Relaxed point defects in Y3LuS6 (P21/m)

Each is one defect in a periodic cell, named by the atoms that it adds and removes. Nearby atoms may have rearranged, and its site needn't be the most stable one. Unless it was free, the lattice is the bulk crystal's, which may come from another functional.

One S vacancy (Lu8S47Y24, charge +2), relaxed in r2SCAN+rVV10:
79
Lattice="7.2573 -7.7058 -0.0032 7.2573 7.7058 -0.0032 0.0328 0 15.0679" pbc="T T T"
Y 5.314 -4.822 0.657
Y 5.304 -0.962 0.659
Y 12.573 -0.962 0.653
Y 5.305 2.885 0.66
S 8.15 -4.812 1.009
S 8.124 -0.947 1.02
S 8.124 2.869 1.021
S 8.15 6.734 1.008
S 3.684 -2.897 1.636
S 10.943 -2.885 1.633
S 3.662 0.961 1.63
S 10.94 0.961 1.639
Y 8.281 -2.876 3.065
Y 1.052 0.961 3.071
Y 8.284 0.96 3.086
Y 8.282 4.797 3.065
S 6.181 -4.819 3.324
S 13.439 -0.963 3.321
S 6.144 -0.945 3.335
S 6.144 2.868 3.336
S 9.796 -4.779 4.291
S 2.538 -1.004 4.293
S 9.808 -0.971 4.295
S 9.807 2.894 4.296
Y 4.654 -2.891 4.491
Y 4.617 0.963 4.549
Y 11.901 0.962 4.458
Y 4.654 4.817 4.488
S 7.318 -2.787 5.942
S 7.425 0.961 5.927
S 7.316 4.707 5.944
S 7.488 -6.745 6.018
S 4.594 -4.822 6.563
S 11.851 -0.964 6.56
S 4.415 -0.826 6.747
Lu 8.852 -4.654 6.827
Lu 1.594 -1.13 6.829
S 4.413 2.745 6.751
Lu 9.032 -0.941 6.9
Lu 9.032 2.861 6.902
Lu 5.91 0.96 8.095
Lu 5.592 -2.873 8.164
Lu 12.92 0.961 8.154
Lu 5.591 4.793 8.166
S 2.773 -2.91 8.512
S 10.031 -2.872 8.509
S 10.054 0.96 8.497
S 7.325 -4.844 9.076
S 7.258 -1.013 9.131
S 7.259 2.934 9.13
S 7.324 6.767 9.075
S 4.527 0.957 10.422
Y 9.902 -0.93 10.58
Y 9.904 2.851 10.578
Y 9.867 -4.689 10.691
Y 2.606 -1.098 10.693
S 4.78 -2.933 10.754
S 12.056 0.96 10.751
S 4.781 4.856 10.755
S 1.127 0.961 11.696
S 8.333 0.961 11.739
S 8.342 -2.826 11.778
S 8.341 4.745 11.778
Y 6.21 -0.949 11.938
Y 6.208 2.871 11.935
Y 6.256 -4.827 12.014
Y 13.516 -0.956 12.012
S 3.576 -0.978 13.376
S 10.85 -0.951 13.418
S 3.575 2.899 13.376
S 10.849 2.872 13.418
S 6.408 -6.744 14.038
S 6.369 -2.879 14.041
S 6.322 0.962 13.987
S 6.368 4.799 14.04
Y 9.209 -2.87 14.423
Y 1.956 0.961 14.401
Y 9.199 0.961 14.394
Y 9.209 4.792 14.422

One Lu vacancy (Lu7S48Y24, charge -3), loosely relaxed in r2SCAN+rVV10:
79
Lattice="7.2573 -7.7058 -0.0032 7.2573 7.7058 -0.0032 0.0328 0 15.0679" pbc="T T T"
Y 5.313 -4.81 0.635
Y 5.318 -0.959 0.625
Y 12.571 -0.975 0.632
Y 5.316 2.878 0.626
S 8.129 -4.817 1.026
S 8.153 -0.968 1.029
S 8.149 2.89 1.032
S 8.131 6.738 1.024
S 3.689 -2.886 1.627
S 10.947 -2.898 1.626
S 3.688 0.959 1.611
S 10.956 0.96 1.633
Y 8.264 -2.898 3.118
Y 1.015 0.959 3.107
Y 8.285 0.961 3.147
Y 8.266 4.815 3.12
S 6.141 -4.818 3.312
S 6.151 -0.971 3.294
S 13.4 -0.97 3.31
S 6.148 2.891 3.295
S 9.78 -4.843 4.272
S 9.805 -0.998 4.296
S 2.522 -0.943 4.275
S 9.807 2.918 4.297
Y 4.636 -2.865 4.545
Y 4.635 4.786 4.547
Y 11.921 0.961 4.553
Y 4.744 0.959 4.698
S 7.415 0.959 5.822
S 7.345 -6.746 5.936
S 7.371 -2.904 5.96
S 7.373 4.82 5.958
S 4.532 -1.021 6.548
S 4.535 2.937 6.548
S 11.792 -0.976 6.588
S 11.794 2.895 6.588
Lu 8.992 -4.834 6.898
Lu 1.733 -0.953 6.901
Lu 8.888 -0.939 6.928
Lu 8.888 2.857 6.929
Lu 5.632 -2.781 8.189
Lu 12.854 0.958 8.167
Lu 5.633 4.701 8.187
S 2.774 -2.867 8.492
S 10.033 -2.92 8.49
S 2.625 0.959 8.479
S 10.027 0.96 8.487
S 7.157 -4.802 9.108
S 7.158 6.723 9.11
S 7.296 -0.989 9.164
S 7.297 2.911 9.163
Y 9.928 -4.876 10.495
Y 9.827 -1 10.507
Y 2.673 -0.914 10.5
Y 9.826 2.918 10.509
S 4.745 -2.891 10.779
S 4.74 0.961 10.767
S 11.995 0.96 10.767
S 4.745 4.811 10.778
S 8.409 -2.954 11.766
S 1.128 0.96 11.758
S 8.399 0.958 11.767
S 8.409 4.876 11.767
Y 6.275 -4.817 11.931
Y 13.531 -0.967 11.929
Y 6.271 -0.932 11.866
Y 6.273 2.854 11.868
S 10.839 -0.968 13.439
S 10.843 2.889 13.436
S 3.587 -0.967 13.461
S 3.591 2.886 13.457
S 6.388 -6.746 14.035
S 6.39 -2.886 14.018
S 6.407 0.96 14.023
S 6.389 4.806 14.019
Y 9.216 -2.902 14.417
Y 1.972 0.963 14.424
Y 9.216 0.965 14.426
Y 9.214 4.814 14.418

One Lu vacancy (Lu7S48Y24, charge -2, atomic moments summing to 0.7 μB), loosely relaxed in r2SCAN+rVV10:
79
Lattice="7.2573 -7.7058 -0.0032 7.2573 7.7058 -0.0032 0.0328 0 15.0679" pbc="T T T"
Y 5.312 -4.812 0.641
Y 5.314 -0.959 0.629
Y 12.569 -0.975 0.636
Y 5.315 2.879 0.631
S 8.136 -4.816 1.02
S 8.141 -0.969 1.033
S 8.147 2.886 1.027
S 8.13 6.736 1.025
S 3.688 -2.886 1.625
S 10.945 -2.899 1.62
S 3.686 0.961 1.604
S 10.953 0.961 1.635
Y 8.27 -2.895 3.112
Y 1.025 0.959 3.1
Y 8.283 0.958 3.142
Y 8.269 4.815 3.113
S 6.15 -4.814 3.315
S 6.147 -0.972 3.306
S 13.405 -0.971 3.313
S 6.15 2.892 3.303
S 9.79 -4.84 4.271
S 9.81 -0.993 4.298
S 2.536 -0.945 4.273
S 9.808 2.912 4.298
Y 4.632 -2.87 4.544
Y 11.927 0.962 4.54
Y 4.632 4.788 4.544
Y 4.758 0.962 4.697
S 7.417 0.959 5.834
S 7.365 -6.747 5.949
S 7.355 -2.892 5.949
S 7.356 4.809 5.947
S 4.515 -1 6.589
S 11.797 -0.975 6.591
S 4.518 2.919 6.591
S 11.795 2.895 6.593
Lu 8.98 -4.796 6.872
Lu 1.722 -0.992 6.874
Lu 8.895 -0.945 6.914
Lu 8.894 2.864 6.915
Lu 5.637 -2.792 8.173
Lu 12.854 0.96 8.162
Lu 5.637 4.714 8.172
S 2.757 -2.879 8.5
S 10.016 -2.908 8.497
S 2.591 0.957 8.5
S 10.022 0.959 8.479
S 7.189 -4.813 9.105
S 7.189 6.733 9.105
S 7.296 -1 9.168
S 7.297 2.922 9.168
Y 9.919 -4.844 10.532
Y 9.844 -0.986 10.522
Y 2.659 -0.945 10.536
Y 9.847 2.904 10.52
S 4.721 0.959 10.713
S 4.756 -2.897 10.767
S 12.004 0.958 10.76
S 4.755 4.821 10.766
S 8.398 -2.937 11.769
S 1.128 0.961 11.76
S 8.395 0.962 11.761
S 8.4 4.853 11.771
Y 6.271 -4.824 11.948
Y 13.533 -0.96 11.946
Y 6.278 -0.94 11.881
Y 6.272 2.862 11.88
S 3.598 -0.966 13.434
S 10.846 -0.967 13.429
S 3.589 2.884 13.437
S 10.839 2.886 13.436
S 6.39 -6.745 14.039
S 6.386 -2.887 14.017
S 6.398 0.962 14.012
S 6.385 4.804 14.016
Y 9.217 -2.889 14.417
Y 1.973 0.953 14.424
Y 9.215 0.952 14.424
Y 9.215 4.822 14.419

One Y vacancy (Lu8S48Y23, charge -3), loosely relaxed in r2SCAN+rVV10:
79
Lattice="7.2573 -7.7058 -0.0032 7.2573 7.7058 -0.0032 0.0328 0 15.0679" pbc="T T T"
Y 5.348 -4.822 0.667
Y 12.604 -0.955 0.663
Y 5.318 -0.946 0.691
Y 5.317 2.875 0.691
S 8.15 -4.809 1.022
S 8.16 -0.93 1.013
S 8.161 2.858 1.015
S 8.149 6.737 1.019
S 3.651 0.963 1.524
S 3.69 -2.907 1.582
S 10.946 -2.869 1.58
S 10.982 0.964 1.609
Y 8.223 -2.854 3.103
Y 8.224 4.785 3.102
Y 1.169 0.961 3.161
Y 8.114 0.96 3.201
S 6.157 -4.824 3.325
S 6.147 -1.004 3.306
S 13.412 -0.956 3.32
S 6.152 2.931 3.306
S 9.756 -4.709 4.268
S 2.5 -1.071 4.274
S 9.779 -0.943 4.285
S 9.777 2.871 4.283
Y 4.647 -2.802 4.506
Y 11.898 0.964 4.472
Y 4.648 4.731 4.507
S 7.404 -6.742 5.966
S 7.376 -2.885 6.011
S 7.423 0.964 5.993
S 7.376 4.81 6.009
S 4.54 -1.048 6.601
S 11.807 -0.947 6.565
S 11.807 2.875 6.563
S 4.541 2.974 6.603
Lu 9.024 -4.804 6.84
Lu 1.765 -0.974 6.844
Lu 8.962 -0.946 6.899
Lu 8.961 2.872 6.899
Lu 5.556 0.962 8.003
Lu 12.881 0.963 8.149
Lu 5.6 -2.877 8.155
Lu 5.6 4.806 8.155
S 9.996 -2.855 8.531
S 2.751 0.964 8.478
S 10.036 0.964 8.532
S 9.995 4.782 8.53
S 7.209 -4.82 9.122
S 7.183 -0.933 9.124
S 7.182 2.862 9.122
S 7.21 6.749 9.122
Y 9.89 -4.813 10.54
Y 2.634 -0.967 10.542
Y 9.884 -0.961 10.565
Y 9.885 2.887 10.564
S 4.757 0.964 10.721
S 4.766 -2.896 10.769
S 12.033 0.963 10.768
S 4.766 4.824 10.769
S 1.135 0.963 11.745
S 8.378 -2.886 11.759
S 8.387 0.965 11.767
S 8.379 4.813 11.759
Y 6.275 -4.814 11.965
Y 6.254 -0.95 11.956
Y 13.531 -0.963 11.962
Y 6.254 2.88 11.955
S 3.586 -0.983 13.381
S 10.861 -0.962 13.414
S 3.586 2.91 13.381
S 10.862 2.889 13.414
S 6.413 -6.742 14.028
S 6.392 -2.878 14.039
S 6.388 0.964 14.023
S 6.392 4.805 14.04
Y 9.221 -2.881 14.429
Y 1.996 0.965 14.424
Y 9.23 0.963 14.434
Y 9.221 4.809 14.43

One Y vacancy (Lu8S48Y23, charge -2, atomic moments summing to 0.7 μB), relaxed in r2SCAN+rVV10:
79
Lattice="7.2573 -7.7058 -0.0032 7.2573 7.7058 -0.0032 0.0328 0 15.0679" pbc="T T T"
Y 5.344 -4.81 0.662
Y 5.313 -0.96 0.691
Y 12.604 -0.967 0.659
Y 5.312 2.888 0.688
S 8.149 -4.807 1.024
S 8.151 -0.933 1.025
S 8.153 2.857 1.023
S 8.15 6.733 1.023
S 3.655 0.966 1.511
S 3.685 -2.907 1.594
S 10.942 -2.866 1.589
S 10.985 0.965 1.604
Y 8.22 -2.854 3.106
Y 8.222 4.779 3.106
Y 1.179 0.965 3.15
Y 8.114 0.965 3.192
S 6.157 -4.821 3.325
S 6.143 -0.997 3.325
S 13.417 -0.955 3.321
S 6.142 2.928 3.319
S 9.757 -4.704 4.285
S 2.499 -1.071 4.287
S 9.774 -0.935 4.286
S 9.777 2.864 4.288
Y 4.635 -2.821 4.484
Y 11.895 0.964 4.455
Y 4.637 4.75 4.485
S 7.382 -6.741 5.956
S 7.361 -2.878 6.001
S 7.421 0.962 6
S 7.358 4.802 5.999
S 4.532 -1.052 6.64
S 11.799 -0.953 6.573
S 11.801 2.885 6.576
S 4.532 2.974 6.634
Lu 8.994 -4.81 6.837
Lu 1.73 -0.972 6.836
Lu 8.969 -0.951 6.894
Lu 8.966 2.876 6.892
Lu 5.594 0.963 8.004
Lu 12.882 0.963 8.143
Lu 5.638 -2.9 8.158
Lu 5.628 4.828 8.155
S 9.986 -2.878 8.516
S 2.736 0.958 8.469
S 10.034 0.965 8.521
S 9.978 4.806 8.515
S 7.225 -4.834 9.12
S 7.206 -0.948 9.119
S 7.204 2.88 9.118
S 7.222 6.759 9.121
Y 9.899 -4.822 10.558
Y 2.641 -0.958 10.561
Y 9.897 -0.957 10.575
Y 9.897 2.881 10.574
S 4.77 0.965 10.705
S 4.766 -2.897 10.756
S 12.039 0.963 10.762
S 4.766 4.825 10.759
S 1.132 0.963 11.747
S 8.385 -2.887 11.752
S 8.387 0.963 11.764
S 8.387 4.812 11.753
Y 6.276 -4.814 11.972
Y 6.256 -0.954 11.964
Y 13.534 -0.963 11.969
Y 6.258 2.883 11.962
S 3.59 -0.979 13.383
S 10.859 -0.961 13.411
S 3.588 2.904 13.38
S 10.859 2.885 13.411
S 6.407 -6.74 14.03
S 6.399 -2.875 14.031
S 6.383 0.965 14.027
S 6.399 4.806 14.029
Y 9.224 -2.881 14.429
Y 1.988 0.965 14.422
Y 9.226 0.964 14.434
Y 9.224 4.808 14.43

One interstitial S atom (Lu8S49Y24, charge -2), relaxed in r2SCAN+rVV10:
81
Lattice="7.2573 -7.7058 -0.0032 7.2573 7.7058 -0.0032 0.0328 0 15.0679" pbc="T T T"
Y 5.294 -4.839 0.658
Y 12.541 -0.962 0.68
Y 5.295 -0.937 0.657
Y 5.287 2.892 0.684
S 8.071 -4.839 0.991
S 0.95 -0.896 0.971
S 8.071 -0.936 0.99
S 8.206 2.825 0.968
S 3.702 -2.887 1.619
S 10.64 -2.889 1.556
S 3.646 0.952 1.599
S 10.901 0.978 1.594
S 6.178 4.82 2.094
Y 8.504 4.817 3.041
Y 8.266 -2.889 3.063
Y 8.292 0.91 3.054
Y 1.033 1.018 3.055
S 6.152 -4.741 3.339
S 6.153 -1.035 3.337
S 13.437 -0.494 3.39
S 6.179 2.428 3.393
S 9.807 -4.791 4.303
S 9.806 -0.987 4.305
S 2.537 -0.932 4.337
S 9.797 2.861 4.333
Y 4.794 4.819 4.29
Y 4.684 -2.886 4.573
Y 4.61 0.877 4.6
Y 11.868 1.051 4.599
S 7.352 4.816 5.903
S 7.359 -2.888 6.017
S 7.379 -6.693 6.067
S 7.382 0.914 6.065
S 4.533 -4.783 6.649
S 4.533 -0.993 6.649
S 11.815 -0.952 6.569
S 4.56 2.879 6.57
Lu 8.99 -4.801 6.901
Lu 1.662 -0.961 6.926
Lu 8.99 -0.978 6.902
Lu 8.92 2.888 6.922
Lu 5.57 4.817 8.12
Lu 5.628 -2.888 8.214
Lu 5.62 0.97 8.188
Lu 12.876 0.958 8.188
S 10.011 -2.889 8.511
S 2.762 0.962 8.517
S 10.018 0.966 8.513
S 9.99 4.817 8.521
S 7.187 2.915 9.118
S 7.185 6.72 9.119
S 7.203 -4.816 9.159
S 7.205 -0.959 9.157
Y 9.884 -4.819 10.584
Y 2.635 -0.965 10.58
Y 9.883 -0.96 10.584
Y 9.891 2.892 10.578
S 4.755 4.818 10.737
S 4.751 -2.888 10.778
S 4.757 0.968 10.777
S 12.011 0.962 10.775
S 8.348 -2.889 11.74
S 1.108 0.951 11.745
S 8.366 0.978 11.74
S 8.383 4.818 11.74
Y 6.249 -4.821 11.983
Y 6.25 -0.954 11.983
Y 13.508 -0.975 11.974
Y 6.252 2.906 11.976
S 3.583 -0.974 13.401
S 10.821 -0.985 13.389
S 3.564 2.914 13.39
S 10.841 2.903 13.399
S 6.348 -2.889 14.035
S 6.369 0.969 14.019
S 13.626 0.961 14.018
S 6.36 4.817 13.962
Y 9.153 -2.889 14.403
Y 1.963 0.971 14.399
Y 9.218 0.961 14.395
Y 9.172 4.818 14.416

One interstitial Lu atom (Lu9S48Y24, charge +3), loosely relaxed in r2SCAN+rVV10:
81
Lattice="7.2573 -7.7058 -0.0032 7.2573 7.7058 -0.0032 0.0328 0 15.0679" pbc="T T T"
Y 5.282 -4.792 0.638
Y 12.528 -0.964 0.613
Y 5.281 2.866 0.637
Y 5.299 -0.965 0.659
S 8.126 -4.797 1.014
S 8.125 -0.963 1.041
S 8.125 2.871 1.014
S 8.097 6.742 1.054
S 10.924 -2.892 1.643
S 10.922 0.966 1.641
S 3.63 -2.868 1.677
S 3.629 0.94 1.675
Y 1.02 1.038 3
Y 8.276 4.738 2.997
Y 8.208 -2.867 3.092
Y 8.207 0.938 3.09
S 6.114 -4.784 3.274
S 6.094 -0.964 3.321
S 13.342 -0.963 3.336
S 6.113 2.854 3.271
S 9.729 -4.821 4.298
S 9.731 -0.963 4.291
S 9.729 2.895 4.296
Y 11.718 1.084 4.355
Y 4.463 4.695 4.36
Y 4.598 -2.902 4.475
S 2.292 -0.965 4.495
Y 4.597 0.975 4.474
Lu 6.863 6.74 5.758
S 7.322 -6.322 5.917
S 7.31 4.384 5.907
S 7.383 -2.89 5.981
S 7.381 0.96 5.978
S 4.748 -0.962 6.532
S 11.742 -0.962 6.524
S 4.509 2.857 6.549
S 11.771 2.918 6.544
Lu 8.884 -0.961 6.922
Lu 9.041 -4.715 6.987
Lu 9.041 2.786 6.984
Lu 2.267 -0.953 7.185
Lu 5.677 -2.902 8.205
Lu 5.681 0.973 8.207
Lu 12.799 1.073 8.214
Lu 5.538 4.707 8.218
S 2.836 -2.942 8.604
S 10.049 -2.849 8.556
S 10.051 0.923 8.555
S 2.84 1.022 8.612
S 7.209 6.741 8.625
S 7.233 -4.825 9.137
S 7.23 -0.966 9.14
S 7.234 2.901 9.136
Y 9.942 -0.963 10.622
Y 9.949 -4.802 10.683
Y 9.949 2.873 10.678
S 4.827 -2.891 10.818
Y 2.781 -0.963 10.767
S 12.083 0.937 10.801
S 4.832 0.965 10.822
S 4.823 4.84 10.805
S 1.115 0.915 11.735
S 8.376 4.863 11.732
S 8.407 -2.886 11.783
S 8.405 0.959 11.782
Y 6.306 -4.81 12
Y 6.328 -0.965 12.014
Y 6.308 2.888 12.003
Y 13.521 -0.965 12.09
S 3.579 2.882 13.439
S 10.837 2.896 13.435
S 3.594 -0.963 13.472
S 10.863 -0.963 13.455
S 6.385 -6.728 14.07
S 6.384 -2.884 14.061
S 6.383 0.956 14.061
S 6.386 4.801 14.072
Y 9.205 -2.89 14.432
Y 1.943 0.962 14.418
Y 9.205 0.964 14.43
Y 9.203 4.815 14.415

One interstitial Y atom (Lu8S48Y25, charge +3), loosely relaxed in r2SCAN+rVV10:
81
Lattice="7.2573 -7.7058 -0.0032 7.2573 7.7058 -0.0032 0.0328 0 15.0679" pbc="T T T"
Y 5.279 -4.795 0.636
Y 12.524 -0.961 0.612
Y 5.277 2.856 0.634
Y 5.302 -0.961 0.664
S 8.126 -4.795 1.007
S 8.125 -0.965 1.042
S 8.126 2.868 1.006
S 8.097 6.741 1.052
S 10.922 -2.897 1.641
S 10.917 0.968 1.643
S 3.627 -2.866 1.673
S 3.622 0.934 1.677
Y 1.018 1.046 2.988
Y 8.276 4.728 2.985
Y 8.209 -2.863 3.091
Y 8.207 0.931 3.09
S 6.111 -4.773 3.259
S 6.091 -0.967 3.322
S 13.334 -0.964 3.311
S 6.11 2.839 3.255
S 9.732 -4.822 4.292
S 9.74 -0.965 4.288
S 9.731 2.893 4.291
Y 11.73 1.084 4.364
Y 4.478 4.691 4.368
Y 4.6 -2.905 4.474
S 2.296 -0.966 4.517
Y 4.602 0.975 4.473
Y 6.924 6.736 5.773
S 7.263 -6.255 5.882
S 7.247 4.314 5.867
S 7.387 -2.876 5.978
S 7.388 0.945 5.979
S 4.773 -0.963 6.531
S 11.73 -0.963 6.536
S 4.492 2.841 6.553
S 11.753 2.932 6.55
Lu 8.902 -0.964 6.923
Lu 9.023 -4.716 6.979
Lu 9.02 2.794 6.976
Lu 2.326 -0.956 7.225
Lu 5.687 -2.898 8.205
Lu 5.689 0.971 8.206
Lu 12.786 1.071 8.212
Lu 5.529 4.705 8.214
S 2.842 -2.95 8.617
S 10.045 -2.86 8.561
S 10.041 0.935 8.559
S 2.844 1.03 8.625
S 7.227 6.739 8.63
S 7.23 -4.832 9.134
S 7.237 -0.964 9.146
S 7.232 2.906 9.133
Y 9.935 -0.966 10.62
Y 9.954 -4.8 10.689
Y 9.953 2.874 10.683
S 4.836 -2.889 10.823
Y 2.781 -0.966 10.785
S 12.08 0.932 10.801
S 4.837 0.961 10.825
S 4.826 4.843 10.805
S 1.118 0.917 11.738
S 8.373 4.86 11.735
S 8.406 -2.893 11.785
S 8.409 0.965 11.782
Y 6.305 -4.815 12.005
Y 6.342 -0.963 12.018
Y 6.307 2.886 12.007
Y 13.521 -0.964 12.097
S 10.864 -0.965 13.449
S 3.577 2.881 13.44
S 10.834 2.896 13.437
S 3.599 -0.965 13.474
S 6.385 -6.727 14.071
S 6.381 -2.884 14.064
S 6.385 0.954 14.062
S 6.382 4.798 14.074
Y 9.204 -2.883 14.431
Y 1.941 0.958 14.421
Y 9.207 0.953 14.43
Y 9.199 4.818 14.416

S in place of one Lu atom (Lu7S49Y24, charge +1), loosely relaxed in r2SCAN+rVV10:
80
Lattice="7.2573 -7.7058 -0.0032 7.2573 7.7058 -0.0032 0.0328 0 15.0679" pbc="T T T"
Y 5.338 -4.817 0.637
Y 12.596 -0.969 0.633
Y 5.298 -0.968 0.679
Y 5.298 2.89 0.677
S 8.152 -4.807 1.013
S 8.149 -0.991 0.978
S 8.147 2.909 0.973
S 8.152 6.727 1.014
S 3.685 -2.904 1.644
S 10.945 -2.881 1.641
S 3.672 0.961 1.635
S 10.943 0.96 1.594
Y 8.305 0.962 2.897
Y 8.266 -2.888 3.1
Y 1.015 0.961 3.08
Y 8.265 4.805 3.097
S 6.154 -4.8 3.3
S 13.412 -0.982 3.297
S 6.188 -0.894 3.349
S 6.187 2.814 3.348
S 9.758 -4.817 4.288
S 2.498 -0.968 4.289
S 9.733 -0.891 4.284
S 9.731 2.811 4.284
Y 4.638 -2.853 4.48
Y 11.913 0.963 4.463
Y 4.637 4.777 4.475
Y 4.6 0.961 4.611
S 7.326 -6.745 5.939
S 7.357 -2.852 5.977
S 7.357 4.774 5.977
S 7.233 0.964 6.31
S 11.795 -0.97 6.524
S 11.795 2.893 6.526
S 4.478 -0.997 6.569
S 4.481 2.919 6.569
Lu 8.924 -4.83 6.912
Lu 1.666 -0.953 6.915
Lu 9.045 -0.99 6.881
Lu 9.044 2.914 6.883
Lu 5.487 -2.871 8.096
Lu 12.88 0.96 8.148
Lu 5.487 4.796 8.096
S 6.219 0.961 8.314
S 9.928 -2.838 8.533
S 2.59 0.961 8.524
S 10.044 0.961 8.51
S 9.93 4.761 8.533
S 7.128 -4.744 9.095
S 7.174 -0.793 9.068
S 7.172 2.717 9.07
S 7.13 6.667 9.097
Y 9.905 -4.851 10.522
Y 2.649 -0.937 10.526
Y 9.991 -0.952 10.638
Y 9.992 2.869 10.636
S 4.78 -2.844 10.74
S 4.829 0.957 10.7
S 4.779 4.762 10.74
S 12.069 0.96 10.771
S 8.374 -2.845 11.7
S 8.385 0.96 11.748
S 8.375 4.763 11.699
S 1.135 0.96 11.754
Y 13.555 -0.989 11.948
Y 6.297 -4.796 11.953
Y 6.229 -0.946 12.044
Y 6.229 2.865 12.04
S 3.599 -0.956 13.413
S 10.87 -0.978 13.402
S 3.597 2.876 13.413
S 10.87 2.898 13.402
S 6.396 -6.746 14.024
S 6.392 -2.892 14.036
S 6.393 4.811 14.033
S 6.39 0.958 14.073
Y 9.224 -2.905 14.384
Y 1.96 0.959 14.426
Y 9.244 0.959 14.376
Y 9.223 4.825 14.385

S in place of one Lu atom (Lu7S49Y24, charge +3), loosely relaxed in r2SCAN+rVV10:
80
Lattice="7.2573 -7.7058 -0.0032 7.2573 7.7058 -0.0032 0.0328 0 15.0679" pbc="T T T"
Y 5.335 -4.812 0.644
Y 12.586 -0.968 0.64
Y 5.296 -0.966 0.674
Y 5.297 2.887 0.677
S 8.156 -4.811 1.014
S 8.145 -0.982 0.98
S 8.153 2.901 0.972
S 8.167 6.717 1.01
S 10.943 -2.878 1.644
S 3.667 0.964 1.647
S 10.945 0.968 1.601
S 3.682 -2.899 1.651
Y 8.317 0.957 2.891
Y 8.267 -2.877 3.077
Y 1.019 0.964 3.076
Y 8.272 4.796 3.084
S 6.161 -4.794 3.308
S 13.423 -0.981 3.299
S 6.185 -0.897 3.363
S 6.189 2.823 3.356
S 9.764 -4.794 4.286
S 2.51 -0.983 4.29
S 9.739 -0.894 4.292
S 9.737 2.811 4.29
Y 11.904 0.965 4.439
Y 4.632 -2.862 4.457
Y 4.632 4.788 4.451
Y 4.59 0.964 4.554
S 7.338 -6.746 5.936
S 7.335 -2.824 5.977
S 7.338 4.744 5.969
S 7.247 0.96 6.293
S 4.545 -4.79 6.537
S 11.811 -0.993 6.532
S 4.448 -0.905 6.641
S 4.457 2.827 6.643
Lu 8.903 -4.79 6.866
Lu 1.642 -1 6.87
Lu 9.069 -0.992 6.891
Lu 9.065 2.912 6.893
Lu 5.52 -2.845 8.083
Lu 12.861 0.959 8.131
Lu 5.519 4.762 8.073
S 6.268 0.961 8.23
S 9.926 -2.871 8.534
S 10.054 0.956 8.506
S 9.925 4.784 8.538
S 2.454 0.954 8.573
S 7.162 -4.79 9.09
S 7.192 -0.786 9.061
S 7.194 2.709 9.062
S 7.171 6.719 9.098
Y 9.914 -4.808 10.601
Y 2.657 -0.983 10.607
Y 9.995 -0.943 10.643
S 4.751 0.961 10.649
Y 9.995 2.857 10.645
S 4.813 -2.874 10.723
S 4.813 4.796 10.714
S 12.073 0.963 10.769
S 8.362 -2.831 11.702
S 8.371 0.956 11.741
S 8.36 4.744 11.708
S 1.133 0.958 11.773
Y 6.29 -4.804 11.994
Y 13.546 -0.97 11.981
Y 6.222 -0.939 12.035
Y 6.217 2.859 12.034
S 3.602 -0.972 13.402
S 10.875 -0.976 13.396
S 3.599 2.888 13.395
S 10.878 2.89 13.4
S 6.398 -6.744 14.037
S 6.392 -2.884 14.039
S 6.376 4.812 14.039
S 6.372 0.966 14.061
Y 9.218 -2.894 14.386
Y 1.971 0.958 14.433
Y 9.24 0.955 14.367
Y 9.221 4.81 14.385

S in place of one Lu atom (Lu7S49Y24, charge -1), loosely relaxed in r2SCAN+rVV10:
80
Lattice="7.2573 -7.7058 -0.0032 7.2573 7.7058 -0.0032 0.0328 0 15.0679" pbc="T T T"
Y 5.341 -4.821 0.644
Y 5.337 -0.959 0.627
Y 12.583 -0.953 0.646
Y 5.33 2.87 0.654
S 8.163 -4.817 1.018
S 8.16 -0.964 1.026
S 8.156 2.89 1.022
S 8.155 6.744 1.016
S 3.705 -2.891 1.598
S 10.969 -2.892 1.626
S 3.703 0.948 1.616
S 10.964 0.969 1.638
Y 8.286 -2.895 3.103
Y 1.044 0.962 3.094
Y 8.285 0.953 3.137
Y 8.275 4.81 3.092
S 6.172 -4.825 3.312
S 6.16 -0.998 3.29
S 13.427 -0.963 3.307
S 6.156 2.884 3.306
S 9.804 -4.826 4.275
S 2.53 -0.966 4.262
S 9.808 -0.992 4.3
S 9.811 2.911 4.28
Y 4.643 -2.89 4.538
Y 11.923 0.963 4.521
Y 4.655 4.817 4.501
Y 4.73 0.913 4.628
S 7.393 0.951 5.826
S 7.387 -6.772 5.961
S 7.356 -2.89 5.955
S 7.337 4.788 5.959
S 4.493 2.88 6.531
S 4.491 -1.051 6.569
S 11.79 -0.958 6.581
S 11.805 2.875 6.578
Lu 8.915 2.835 6.846
Lu 8.939 -4.81 6.864
Lu 1.724 -1.033 6.868
Lu 8.876 -0.928 6.927
Lu 5.636 -2.806 8.181
Lu 12.872 0.962 8.155
Lu 5.515 4.765 8.196
S 10.012 -2.899 8.476
S 2.684 0.935 8.523
S 9.995 0.984 8.503
S 9.927 4.734 8.523
S 4.982 1.766 8.754
S 7.2 -4.816 9.096
S 7.189 6.715 9.104
S 7.266 -0.988 9.192
S 7.062 2.842 9.151
Y 9.958 -4.814 10.5
Y 9.846 -0.982 10.517
Y 2.61 -1.005 10.553
Y 9.955 2.86 10.586
S 4.768 -2.895 10.76
S 4.745 0.94 10.826
S 12.031 0.953 10.759
S 4.749 4.849 10.806
S 1.151 0.964 11.748
S 8.432 -2.948 11.773
S 8.407 0.98 11.766
S 8.391 4.78 11.757
Y 6.306 -4.827 11.946
Y 6.365 -1.014 11.892
Y 13.535 -0.951 11.964
Y 6.287 2.92 12.007
S 3.604 -0.958 13.385
S 10.863 -0.955 13.444
S 3.625 2.892 13.448
S 10.873 2.886 13.428
S 6.414 -6.741 14.03
S 6.411 -2.893 14.022
S 6.405 0.95 14.009
S 6.41 4.824 14.049
Y 9.245 -2.89 14.428
Y 1.989 0.962 14.416
Y 9.233 0.963 14.43
Y 9.245 4.817 14.419
